Relaxed point defects in ScIn2Tl3Se6 (C2/m)

Each is one defect in a periodic cell, named by the atoms that it adds and removes. Nearby atoms may have rearranged, and its site needn't be the most stable one. Unless it was free, the lattice is the bulk crystal's, which may come from another functional.

Tl in place of one Se atom (In8Sc4Se23Tl13, charge -2, atomic moments summing to 0.6 μB), relaxed in r2SCAN+rVV10:
48
Lattice="10.4096 1.9908 0.0004 5.8134 -5.9723 7.653 4.5962 -7.9631 -7.6526" pbc="T T T"
Sc 4.628 -7.989 -7.604
Se 6.965 -7.94 -6.274
Se 10.313 -5.853 -6.059
Tl 16.423 -7.927 -4.004
Tl 5.885 -6.01 -3.892
Tl 12.658 -5.997 -3.853
Tl 9.17 -4.012 -3.755
Tl 12.632 -2.035 -3.832
Tl 12.727 -9.922 -3.716
Tl 9.084 -7.831 -3.636
Se 4.582 -4.086 -1.818
Se 15.07 -9.961 -1.604
Se 15.053 -6.047 -1.642
Se 11.439 0.004 -1.599
Se 11.512 -11.915 -1.512
Se 11.429 -7.958 -1.542
Se 11.496 -4.034 -1.531
Se 8.286 -2.046 -1.54
Se 8.127 -9.976 -1.401
Se 8.046 -5.923 -1.301
In 3.423 -2.012 -0.337
In 13.944 -11.955 -0.101
In 13.867 -7.974 -0.084
In 13.901 -4.022 -0.119
Sc 10.435 -2.02 0.017
In 7.003 -0.016 -0.017
In 17.354 -9.953 0.103
Sc 10.423 -9.948 0.055
In 6.921 -7.976 0.093
Sc 10.368 -5.944 0.085
In 6.842 -3.887 0.091
Se 12.738 -9.944 1.44
Se 12.712 -5.998 1.429
Se 12.803 -2.008 1.376
Se 5.662 -6.102 1.534
Se 9.351 -11.959 1.598
Se 9.336 -7.979 1.63
Se 16.13 -7.963 1.552
Se 9.516 -0.004 1.642
Se 9.42 -3.954 1.651
Tl 5.645 -1.851 1.814
Tl 11.706 -3.933 3.707
Tl 11.714 -8.01 3.837
Tl 14.89 -5.955 3.84
Tl 8.023 -5.916 3.782
Tl 4.646 -4.02 3.978
Se 10.391 -5.924 5.831
Se 13.949 -3.961 6.202

Tl in place of one In atom (In7Sc4Se24Tl13, charge -2), relaxed in r2SCAN+rVV10:
48
Lattice="10.4096 1.9908 0.0004 5.8134 -5.9723 7.653 4.5962 -7.9631 -7.6526" pbc="T T T"
Sc 4.621 -7.957 -7.611
Se 6.979 -7.927 -6.209
Se 10.238 -5.743 -6.002
Tl 16.342 -7.971 -3.951
Tl 9.289 -7.972 -3.918
Tl 5.851 -5.975 -3.878
Tl 12.649 -5.979 -3.885
Tl 9.203 -3.928 -3.797
Tl 12.658 -1.981 -3.807
Se 4.627 -4.02 -1.663
Se 15.068 -9.965 -1.62
Se 15.04 -6.023 -1.647
Se 11.502 -11.889 -1.51
Se 11.489 -7.957 -1.52
Se 8.133 -6.006 -1.473
Se 11.504 -4.007 -1.526
Se 8.197 -2.125 -1.492
Se 11.464 -0.022 -1.514
Se 8.145 -9.939 -1.426
In 13.89 -11.922 -0.109
In 13.883 -7.965 -0.082
In 13.875 -4.012 -0.115
In 3.485 -2.021 -0.082
In 17.39 -9.965 0.029
In 6.955 -7.962 0.03
Sc 10.415 -5.98 0.046
In 6.951 -3.999 0.029
Sc 10.378 -2.004 0.039
Sc 10.417 -9.933 0.062
Tl 6.882 -0.001 0.098
Se 12.719 -2.03 1.416
Se 12.726 -9.906 1.469
Se 16.187 -7.926 1.497
Se 5.725 -5.999 1.457
Se 12.74 -5.969 1.462
Se 9.361 -11.923 1.619
Se 9.337 -7.94 1.617
Se 9.328 -4.002 1.607
Se 5.622 -2.265 1.63
Se 9.508 0.008 1.663
Tl 11.663 -4.042 3.832
Tl 8.071 -1.962 3.767
Tl 11.683 -7.955 3.852
Tl 7.936 -5.939 3.88
Tl 4.482 -3.962 3.868
Tl 14.994 -5.982 3.968
Se 10.222 -6.008 5.892
Se 14.106 -3.85 6.172

In in place of one Se atom (In9Sc4Se23Tl12, charge +1), relaxed in r2SCAN+rVV10:
48
Lattice="10.4096 1.9908 0.0004 5.8134 -5.9723 7.653 4.5962 -7.9631 -7.6526" pbc="T T T"
Sc 14.915 -6.026 -7.519
Se 6.931 -7.989 -6.153
Se 10.288 -5.894 -5.933
Tl 5.794 -5.995 -3.953
Tl 9.316 -8.107 -3.89
Tl 9.298 -3.822 -3.897
Tl 16.324 -7.974 -3.847
Tl 12.681 -5.985 -3.799
Tl 12.813 -9.957 -3.448
Se 4.595 -3.9 -1.766
Se 8.293 -6.197 -1.738
Se 15.061 -5.976 -1.588
Se 8.185 -2.026 -1.574
Se 11.249 0.024 -1.601
Se 15.031 -9.978 -1.473
Se 11.504 -7.972 -1.5
Se 11.51 -3.94 -1.516
Se 11.476 -11.967 -1.404
Se 8.144 -10.058 -1.419
In 7.057 -4.173 -0.666
In 3.148 -1.909 -0.372
In 13.9 -3.908 -0.161
In 6.991 -7.956 -0.038
In 13.872 -7.925 -0.035
Sc 10.441 -5.921 0.024
In 13.893 -11.945 0.065
In 17.358 -10.002 0.128
Sc 10.411 -9.945 0.086
Sc 10.398 -1.989 0.054
In 6.862 -0.178 0.23
Se 5.897 -5.672 1.259
Se 12.742 -5.844 1.449
Se 12.9 -1.855 1.383
Se 12.722 -9.877 1.538
Se 16.189 -7.814 1.523
Se 9.22 -3.949 1.502
Se 9.293 -11.94 1.644
Se 9.317 -7.89 1.561
Se 9.414 -0.069 1.727
In 6.068 -2.529 2.003
Tl 15.006 -5.742 3.626
Tl 11.556 -3.881 3.696
Tl 18.443 -7.913 3.76
Tl 11.643 -7.837 3.752
Tl 8.017 -5.911 3.819
Tl 4.589 -4.21 4.24
Se 10.32 -5.976 6.052
Se 13.784 -4.128 6.338

In in place of one Se atom (In9Sc4Se23Tl12, charge +3), loosely relaxed in r2SCAN+rVV10:
48
Lattice="10.4096 1.9908 0.0004 5.8134 -5.9723 7.653 4.5962 -7.9631 -7.6526" pbc="T T T"
Sc 14.934 -5.991 -7.577
Se 6.871 -8.006 -6.064
Se 10.401 -5.99 -6.091
Tl 9.375 -8.19 -3.958
Tl 5.721 -6.013 -3.934
Tl 9.268 -3.923 -3.916
Tl 16.132 -7.995 -3.748
Tl 12.674 -5.951 -3.727
Tl 12.77 -9.979 -3.195
Se 8.256 -6.182 -1.733
Se 4.427 -3.952 -1.701
Se 8.093 -10.004 -1.513
Se 11.475 -7.962 -1.479
Se 15.01 -5.981 -1.54
Se 11.445 -3.952 -1.493
Se 11.331 0 -1.532
Se 11.5 -11.981 -1.402
Se 14.999 -10.024 -1.448
Se 8.056 -2.033 -1.421
In 6.825 -4.279 -0.738
In 3.17 -1.969 -0.17
In 6.99 0.223 -0.169
In 13.836 -3.958 -0.059
In 6.946 -7.977 -0.046
In 13.85 -7.933 0.008
Sc 10.4 -5.937 0.047
In 13.837 -11.965 0.14
Sc 10.369 -9.951 0.072
In 17.397 -9.914 0.086
Sc 10.456 -2.028 0.075
Se 5.9 -5.752 1.318
Se 16.167 -7.882 1.515
Se 12.707 -5.886 1.501
Se 12.822 -1.907 1.532
Se 9.267 -11.947 1.602
Se 12.689 -9.891 1.558
Se 9.27 -7.924 1.553
Se 9.306 -3.946 1.61
Se 9.158 -0.058 1.574
In 7.008 -2.29 1.739
Tl 15.038 -5.795 3.632
Tl 11.559 -7.881 3.731
Tl 18.387 -7.937 3.737
Tl 8.059 -5.968 3.786
Tl 11.558 -3.935 3.8
Tl 4.758 -3.908 3.865
Se 13.968 -3.875 6.082
Se 10.426 -6.052 6.261

In in place of one Se atom (In9Sc4Se23Tl12, charge -1), loosely relaxed in r2SCAN+rVV10:
48
Lattice="10.4096 1.9908 0.0004 5.8134 -5.9723 7.653 4.5962 -7.9631 -7.6526" pbc="T T T"
Sc 15.025 -6 -7.596
Se 7.057 -8.049 -6.344
Se 10.294 -5.822 -6.016
Tl 16.429 -7.917 -3.948
Tl 5.944 -6.032 -3.918
Tl 12.658 -5.985 -3.837
Tl 9.171 -3.971 -3.712
Tl 12.764 -9.934 -3.627
Tl 9.083 -7.886 -3.619
Se 4.582 -4.057 -1.826
Se 11.299 0.007 -1.701
Se 15.063 -9.986 -1.624
Se 11.421 -7.955 -1.558
Se 15.057 -6.039 -1.64
Se 11.515 -11.936 -1.505
Se 11.492 -3.998 -1.521
Se 8.241 -2.026 -1.465
Se 8.124 -9.991 -1.386
Se 8.014 -5.899 -1.305
In 3.245 -2.013 -0.57
In 13.957 -11.965 -0.081
In 13.876 -7.978 -0.106
In 13.913 -4.012 -0.123
Sc 10.428 -9.947 0.047
Sc 10.411 -2.001 0.017
In 17.37 -9.967 0.124
In 6.923 -7.972 0.103
Sc 10.347 -5.931 0.065
In 6.785 -3.868 0.073
In 7.003 -0.024 0.126
Se 12.937 -1.869 1.31
Se 12.744 -9.944 1.424
Se 12.692 -5.977 1.39
Se 16.124 -7.954 1.546
Se 9.388 -11.963 1.611
Se 9.345 -7.966 1.624
Se 5.67 -6.1 1.557
Se 9.419 -3.927 1.649
Se 9.545 0.002 1.681
In 5.791 -1.913 1.954
Tl 11.724 -3.911 3.641
Tl 8.036 -5.905 3.736
Tl 11.748 -8 3.779
Tl 18.434 -8.023 3.761
Tl 14.807 -5.962 3.767
Tl 4.634 -4.045 4.031
Se 10.434 -6.011 5.906
Se 13.901 -4.005 6.27

In in place of one Se atom (In9Sc4Se23Tl12, charge -3), relaxed in r2SCAN+rVV10:
48
Lattice="10.4096 1.9908 0.0004 5.8134 -5.9723 7.653 4.5962 -7.9631 -7.6526" pbc="T T T"
Sc 15.021 -6.006 -7.607
Se 6.855 -7.835 -6.215
Se 10.297 -5.893 -6.063
Tl 16.414 -7.96 -4.072
Tl 12.656 -6.027 -3.882
Tl 12.724 -9.925 -3.794
Tl 5.858 -5.964 -3.843
Tl 9.153 -4.035 -3.798
Tl 12.661 -1.997 -3.774
Tl 9.109 -7.906 -3.728
Se 4.59 -4.075 -1.787
Se 15.042 -6.065 -1.668
Se 11.428 -7.971 -1.559
Se 11.483 -4.056 -1.581
Se 8.279 -2.046 -1.606
Se 11.474 -11.901 -1.532
Se 15.093 -9.939 -1.544
Se 11.53 0.018 -1.522
Se 8.118 -9.985 -1.428
Se 8.057 -5.919 -1.326
In 13.911 -11.939 -0.106
In 13.867 -7.963 -0.057
In 13.884 -4.02 -0.149
In 3.56 -1.984 -0.082
Sc 10.401 -9.941 0.042
Sc 10.436 -2.034 -0.007
In 6.966 -0.035 -0.045
In 17.334 -9.951 0.132
In 6.927 -7.982 0.054
Sc 10.387 -5.964 0.063
In 6.905 -3.92 0.156
Se 12.71 -9.926 1.446
Se 12.729 -5.997 1.434
Se 12.706 -2.091 1.363
Se 5.645 -6.121 1.476
Se 9.306 -11.95 1.596
Se 9.319 -7.974 1.606
Se 16.137 -7.946 1.572
Se 9.459 -3.997 1.636
Se 9.499 -0.022 1.612
In 5.734 -1.884 1.762
Tl 8.017 -5.916 3.818
Tl 11.746 -3.906 3.777
Tl 11.664 -7.971 3.934
Tl 15.034 -5.926 3.911
Tl 4.651 -3.995 3.905
Se 10.336 -5.844 5.784
Se 13.936 -3.97 6.209

In in place of one Se atom (In9Sc4Se23Tl12, charge +2, atomic moments summing to 0.6 μB), loosely relaxed in r2SCAN+rVV10:
48
Lattice="10.4096 1.9908 0.0004 5.8134 -5.9723 7.653 4.5962 -7.9631 -7.6526" pbc="T T T"
Sc 14.92 -6.02 -7.548
Se 6.894 -8.009 -6.105
Se 10.344 -5.945 -6.035
Tl 9.329 -8.163 -3.949
Tl 5.741 -6.027 -3.925
Tl 9.281 -3.893 -3.888
Tl 16.204 -8.005 -3.794
Tl 12.653 -5.979 -3.752
Tl 12.795 -9.975 -3.222
Se 8.263 -6.194 -1.726
Se 4.491 -3.947 -1.723
Se 15.017 -6.004 -1.56
Se 11.294 -0.003 -1.556
Se 8.128 -10.017 -1.464
Se 11.476 -7.971 -1.466
Se 11.472 -3.963 -1.487
Se 8.112 -2.068 -1.497
Se 11.488 -11.968 -1.393
Se 15.028 -10.006 -1.434
In 6.898 -4.254 -0.689
In 3.163 -1.96 -0.246
In 13.857 -3.961 -0.097
In 6.904 0.137 -0.1
In 6.955 -7.98 -0.042
In 13.848 -7.936 0.012
In 13.846 -11.956 0.109
Sc 10.375 -9.95 0.099
In 17.388 -9.937 0.099
Sc 10.402 -5.933 0.055
Sc 10.419 -2.018 0.071
Se 5.88 -5.761 1.29
Se 16.176 -7.863 1.523
Se 12.703 -5.878 1.495
Se 12.851 -1.907 1.467
Se 9.27 -11.959 1.627
Se 12.699 -9.898 1.566
Se 9.285 -7.912 1.578
Se 9.24 -3.937 1.573
Se 9.295 -0.07 1.658
In 6.878 -2.168 1.762
Tl 15.012 -5.79 3.638
Tl 11.598 -7.883 3.745
Tl 18.4 -7.944 3.759
Tl 8.018 -5.944 3.805
Tl 11.541 -3.9 3.756
Tl 4.769 -3.96 3.905
Se 10.339 -6.014 6.141
Se 13.922 -3.935 6.133

In in place of one Se atom (In9Sc4Se23Tl12, charge -2, atomic moments summing to 0.6 μB), relaxed in r2SCAN+rVV10:
48
Lattice="10.4096 1.9908 0.0004 5.8134 -5.9723 7.653 4.5962 -7.9631 -7.6526" pbc="T T T"
Sc 15.023 -5.998 -7.601
Se 6.941 -7.917 -6.267
Se 10.305 -5.844 -6.065
Tl 16.413 -7.927 -3.996
Tl 5.884 -5.993 -3.881
Tl 12.654 -5.994 -3.86
Tl 9.175 -4.009 -3.757
Tl 12.642 -2.024 -3.826
Tl 12.694 -9.924 -3.744
Tl 9.105 -7.876 -3.698
Se 4.583 -4.066 -1.79
Se 15.064 -9.955 -1.609
Se 11.434 -7.959 -1.555
Se 15.05 -6.044 -1.65
Se 11.456 0.006 -1.583
Se 11.496 -11.916 -1.52
Se 11.496 -4.027 -1.532
Se 8.273 -2.045 -1.526
Se 8.133 -9.978 -1.421
Se 8.048 -5.915 -1.311
In 3.434 -2.003 -0.282
In 13.932 -11.944 -0.106
In 13.867 -7.967 -0.086
In 13.906 -4.016 -0.122
Sc 10.421 -9.943 0.046
Sc 10.431 -2.016 0.017
In 6.993 -0.029 0.035
In 17.349 -9.95 0.088
In 6.932 -7.98 0.073
Sc 10.376 -5.954 0.074
In 6.867 -3.903 0.124
Se 12.734 -9.934 1.436
Se 12.718 -5.992 1.429
Se 12.793 -2.014 1.385
Se 16.139 -7.955 1.544
Se 5.669 -6.115 1.527
Se 9.343 -11.953 1.592
Se 9.336 -7.974 1.623
Se 9.433 -3.967 1.646
Se 9.513 -0.003 1.649
In 5.671 -1.894 1.786
Tl 11.718 -3.93 3.729
Tl 11.712 -7.999 3.845
Tl 14.918 -5.96 3.845
Tl 8.028 -5.922 3.786
Tl 4.64 -4.016 3.946
Se 10.379 -5.929 5.855
Se 13.928 -3.989 6.222

In in place of one Tl atom (In9Sc4Se24Tl11, charge +2), loosely relaxed in r2SCAN+rVV10:
48
Lattice="10.4096 1.9908 0.0004 5.8134 -5.9723 7.653 4.5962 -7.9631 -7.6526" pbc="T T T"
Se 6.858 -7.906 -5.869
Se 10.254 -6.012 -5.761
Tl 12.821 -5.866 -3.905
In 9.364 -8.042 -3.762
Tl 16.059 -8.045 -3.799
Tl 5.629 -5.87 -3.836
Tl 9.155 -3.824 -3.819
Se 11.392 -7.942 -1.98
Se 8.181 -9.885 -1.879
Se 8.171 -6.101 -1.87
Se 11.516 -3.891 -1.674
Se 11.562 -12.028 -1.554
Se 15.055 -6.007 -1.557
Se 11.502 0.03 -1.514
Se 15.098 -10.047 -1.384
Se 4.626 -3.91 -1.398
Se 7.973 -1.969 -1.394
Sc 10.401 -9.917 -0.257
Sc 10.472 -5.943 -0.221
In 7.043 -4.153 -0.177
In 7.033 -7.965 -0.123
In 13.885 -3.969 -0.034
Sc 10.41 -1.986 -0.048
Sc 10.395 1.968 0.008
In 13.816 -11.959 0.145
In 17.355 -10.017 0.077
In 14.079 -7.945 0.105
In 3.413 -1.985 0.221
In 6.868 -0.028 0.263
Se 9.368 -7.925 1.279
Se 9.295 -11.825 1.351
Se 12.619 -9.816 1.38
Se 5.9 -5.969 1.443
Se 12.697 -5.971 1.36
Se 9.312 -4.075 1.357
Se 16.376 -7.91 1.509
Se 9.292 -0.026 1.543
Se 12.657 -2.035 1.551
Se 5.641 -1.829 2.024
Tl 8.24 -9.87 3.813
Tl 11.51 -7.904 3.831
Tl 8.194 -6.015 3.763
Tl 8.275 -2.112 3.811
Tl 15.037 -5.982 3.936
Tl 4.646 -4.199 3.857
Tl 11.511 -4.058 3.893
Se 13.811 -4.076 6.284
Se 10.393 -6.034 6.388

In in place of one Tl atom (In9Sc4Se24Tl11, charge +1, atomic moments summing to 0.7 μB), relaxed in r2SCAN+rVV10:
48
Lattice="10.4096 1.9908 0.0004 5.8134 -5.9723 7.653 4.5962 -7.9631 -7.6526" pbc="T T T"
Se 6.901 -7.923 -6.037
Se 10.34 -5.965 -5.974
Tl 12.758 -5.934 -3.873
Tl 16.153 -7.99 -3.845
Tl 5.741 -5.914 -3.849
Tl 9.187 -3.927 -3.803
In 9.29 -7.993 -3.684
Se 11.425 -7.962 -1.752
Se 11.516 -11.99 -1.554
Se 8.134 -9.96 -1.644
Se 8.13 -6.027 -1.644
Se 15.045 -5.992 -1.59
Se 11.496 -3.939 -1.614
Se 15.059 -10.023 -1.51
Se 4.624 -3.961 -1.474
Se 11.494 0.009 -1.531
Se 8.04 -2.004 -1.434
Sc 10.405 -9.948 -0.103
Sc 10.426 -5.957 -0.102
In 13.854 -11.955 0.035
In 17.363 -9.983 0.043
In 6.989 -7.954 -0.044
In 13.963 -7.958 -0.033
In 13.868 -3.982 -0.049
Sc 10.408 -1.988 -0.023
Sc 10.412 1.976 0.008
In 6.94 -3.979 0.062
In 3.439 -1.988 0.077
In 6.921 -0.005 0.126
Se 12.689 -9.866 1.41
Se 9.344 -7.947 1.422
Se 12.712 -5.979 1.396
Se 9.322 -11.893 1.466
Se 16.269 -7.925 1.493
Se 5.822 -5.98 1.503
Se 9.324 -4.027 1.474
Se 12.692 -2.01 1.514
Se 9.323 -0.016 1.55
Se 5.748 -1.925 1.72
Tl 8.161 -9.917 3.808
Tl 11.564 -7.946 3.814
Tl 8.144 -6.004 3.809
Tl 4.639 -4.066 3.847
Tl 11.582 -4.039 3.821
Tl 8.186 -2.045 3.821
Tl 15.022 -5.991 3.883
Se 10.419 -6.016 6.22
Se 13.881 -4.036 6.218

One In vacancy (In15Sc8Se48Tl24, charge -3), relaxed in r2SCAN+rVV10:
95
Lattice="-5.8134 -9.9539 -7.653 10.4096 -9.9539 0.0004 -4.5962 -11.9446 7.6526" pbc="T T T"
Sc 4.593 -19.91 -7.588
Se -0.015 -15.914 -6.202
Se -3.517 -13.947 -6.18
Se 3.495 -21.903 -6.055
Se 3.489 -17.907 -6.07
Se -3.51 -9.951 -6.114
Tl -1.196 -13.972 -3.964
Tl -1.102 -9.953 -3.958
Tl 5.824 -13.932 -3.868
Tl 2.264 -11.894 -3.943
Tl 2.264 -23.904 -3.807
Tl 2.259 -19.895 -3.803
Tl 5.819 -17.902 -3.839
Tl -4.551 -15.932 -3.84
Tl 2.236 -15.919 -3.8
Tl -4.583 -11.956 -3.838
Tl -1.242 -21.903 -3.676
Tl -1.15 -17.888 -3.662
Se -2.229 -23.988 -1.565
Se -5.9 -21.897 -1.598
Se 4.628 -19.9 -1.612
Se -2.221 -19.817 -1.561
Se -5.787 -17.906 -1.571
Se 4.619 -15.907 -1.552
Se -5.779 -13.942 -1.592
Se 4.62 -11.94 -1.56
Se 4.611 -7.979 -1.569
Se 1.134 -25.887 -1.471
Se 1.099 -21.904 -1.517
Se 1.135 -17.903 -1.452
Se 1.084 -13.94 -1.505
Se 8.104 -13.896 -1.45
Se -2.264 -11.937 -1.512
Se 1.091 -9.955 -1.499
Se -2.263 -7.935 -1.513
Se 1.081 -5.98 -1.511
Se -2.298 -15.95 -1.411
In 3.478 -21.892 -0.059
In 3.443 -5.993 -0.052
Sc -0.009 -27.871 0.035
In -3.469 -25.814 -0.001
In -6.878 -23.858 -0.01
Sc -0.078 -23.858 0.014
In -6.873 -19.935 -0.012
Sc -0.077 -19.942 0.019
In -3.449 -17.982 0.033
In 3.487 -17.902 -0.016
In -6.923 -15.93 -0.033
In 6.961 -15.925 0.018
In -3.433 -13.911 0.013
In 3.446 -13.916 -0.025
Sc 0.007 -11.939 0.032
In 3.445 -9.965 -0.032
In -3.425 -9.945 -0.028
Sc 0.012 -7.974 0.027
In 6.925 -7.989 0.011
Sc -0.009 -3.988 0.035
Sc 0.017 -15.912 0.059
In 6.921 -11.957 0.053
Se 2.325 -23.906 1.457
Se 2.334 -19.899 1.46
Se 5.81 -17.954 1.488
Se -8.111 -17.923 1.491
Se -4.629 -15.889 1.513
Se 2.326 -15.91 1.535
Se 5.765 -13.961 1.549
Se -4.65 -11.93 1.472
Se 2.308 -11.943 1.509
Se -1.101 -9.956 1.549
Se 5.761 -9.963 1.541
Se 2.319 -7.975 1.515
Se -1.102 -25.886 1.565
Se -4.688 -23.988 1.601
Se -0.979 -21.902 1.593
Se -4.676 -19.808 1.597
Se -1.079 -17.916 1.59
Se -1.1 -13.917 1.568
Se -1.098 -5.984 1.571
Tl 1.224 -21.904 3.681
Tl -2.329 -19.967 3.691
Tl -5.784 -17.901 3.692
Tl 1.227 -17.928 3.81
Tl -5.779 -13.927 3.825
Tl 4.629 -19.92 3.865
Tl -2.333 -15.923 3.854
Tl -2.33 -7.981 3.863
Tl 4.66 -15.948 3.984
Tl 1.229 -13.881 3.954
Tl -2.334 -11.942 3.967
Tl 1.235 -10.007 3.954
Se 0.005 -15.932 6.061
Se 3.543 -21.909 6.216
Se 3.533 -17.945 6.179
Se -3.528 -13.943 6.188
Se -3.518 -9.955 6.193
